Crystal record: Li4OBrCl (Cmcm)

This crystal was built from Li4OBr2 (I4/mmm; itself a constructed crystal) by replacing 50% of the Br by Cl in an ordered pattern.

Structure relaxed by HSE06 in the program VASP. Also run on that structure: LAK (VASP). Relaxed separately: r2SCAN (VASP) and the machine-learned potential MACE-MPA-0.

Computing times, on virtual CPUs of a shared Intel Xeon server
Method | k-points | One run
HSE06 (VASP) | 3×3×3 | 6.4 min on 6 CPUs
r2SCAN (VASP) | 4×5×5 | 4.8 min on 1 CPU
LAK (VASP) | 4×5×5 | 16 min on 1 CPU
CAM-B3LYP (VASP) | 3×3×3 | 3.8 min on 8 CPUs
MACE-MPA-0 | n/a | under 1 s on 1 CPU
One run is the wall time to compute the 14-atom cell from scratch, at fixed geometry with those k-points, plus any analysis of its bands, orbitals and charges, which differs between methods. Semilocal runs correct the energies, forces and stresses of HSE06 (VASP) for a coarse k-mesh, and a single run's time leaves them out.

The formation energy's elemental references include the Br2 molecule. The HSE06 k-mesh is coarse, which can put its gap about 0.05 eV off.

The crystal is orthorhombic (Cmcm). Its primitive cell in extended XYZ format, in Å:
14
Lattice="5.4607 0 0 0 0 -5.4522 0 6.6369 2.7261" pbc="T T T"
Li 4.096 0 -1.363
Li 1.365 0 -4.089
Li 1.365 0 -1.363
Li 4.096 0 -4.089
Li 0 1.916 0
Li 2.73 1.86 -2.726
Li 2.73 4.721 0
Li 0 4.777 -2.726
O 0 0.016 0
O 2.73 6.62 0
Cl 0 4.652 0
Cl 2.73 1.985 0
Br 2.73 4.574 -2.726
Br 0 2.063 -2.726

At 0 K, MACE-MPA-0 finds it unstable, with imaginary vibration at the zone centre (down to 65i cm⁻¹). Its HSE06 energy of mixing from Li4OBr2 and Li4OCl2 in the I4/mmm structure is +6 meV/atom.

Property | HSE06 | r2SCAN | MACE-MPA-0 | LAK
Band gap (eV) | 6.35 | 5.73 | n/a | 6.00
Formation energy (eV/atom) | −1.853 | −1.982 | −1.840 | n/a
Volume per atom (Å³) | 14.11 | 13.98 | 14.70 | n/a
Bulk modulus (GPa) | n/a | n/a | 40 | n/a
Harmonic-mean electron mass (m_e) | n/a | 0.510 | n/a | 0.556

In HSE06 the conduction edge is mainly Li s, Br s and Cl s. CAM-B3LYP typically makes a semiconductor's gap 2.5 eV too wide. The hybrid CAM-B3LYP in the program VASP disagrees on the band gap, giving 9.54 eV.